Relaxed crystal structures

Sr2Mn2OSe2F2 (I4/mmm), relaxed in r2SCAN:
{"group": "I4/mmm", "cell": {"a": 4.131, "c": 18.951}, "sites": [["Sr", "4e", 0, 0, 0.1768], ["Mn", "4c", 0, 0.5, 0], ["O", "2a", 0, 0, 0], ["Se", "4e", 0, 0, 0.4002], ["F", "4d", 0, 0.5, 0.25]]}

Sr2MnWO6 (P21/c), relaxed in r2SCAN:
{"group": "P2_1/n", "cell": {"a": 5.668, "b": 5.671, "c": 7.998, "beta": 90.08}, "sites": [["Sr", "4e", 0.9958, 0.0255, 0.2495], ["Mn", "2c", 0.5, 0, 0.5], ["W", "2b", 0.5, 0, 0], ["O", "4e", 0.0617, 0.4885, 0.2636], ["O", "4e", 0.7044, 0.2677, 0.0328], ["O", "4e", 0.2343, 0.2069, 0.9686]]}

MnPtO4 (P2/m), relaxed in r2SCAN:
{"group": "P2/m", "cell": {"a": 4.385, "b": 3.019, "c": 4.534, "beta": 90.24}, "sites": [["Mn", "1a", 0, 0, 0], ["Pt", "1h", 0.5, 0.5, 0.5], ["O", "2m", 0.7294, 0, 0.3233], ["O", "2n", 0.2075, 0.5, 0.1637]]}

MnPtO4 (I41md), relaxed in r2SCAN:
{"group": "I4_1md", "cell": {"a": 6.325, "c": 6.028}, "sites": [["Mn", "4a", 0, 0, 0], ["Pt", "4a", 0, 0, 0.5036], ["O", "8b", 0, 0.3039, 0.0146], ["O", "8b", 0, 0.3106, 0.4915]]}

Cu2MnSnO4 (P2/m), relaxed in r2SCAN:
{"group": "P2/m", "cell": {"a": 5.617, "b": 3.211, "c": 6.084, "beta": 109.2}, "sites": [["Mn", "1a", 0, 0, 0], ["Sn", "1e", 0.5, 0.5, 0], ["Cu", "1f", 0, 0.5, 0.5], ["Cu", "1g", 0.5, 0, 0.5], ["O", "2m", 0.4121, 0, 0.1832], ["O", "2n", 0.8775, 0.5, 0.1794]]}

MnTaO4 (Cmmm), relaxed in r2SCAN:
{"group": "Cmmm", "cell": {"a": 7.023, "b": 6.482, "c": 2.984}, "sites": [["Mn", "2a", 0, 0, 0], ["Ta", "2c", 0.5, 0, 0.5], ["O", "4g", 0.3155, 0, 0], ["O", "4j", 0, 0.1911, 0.5]]}
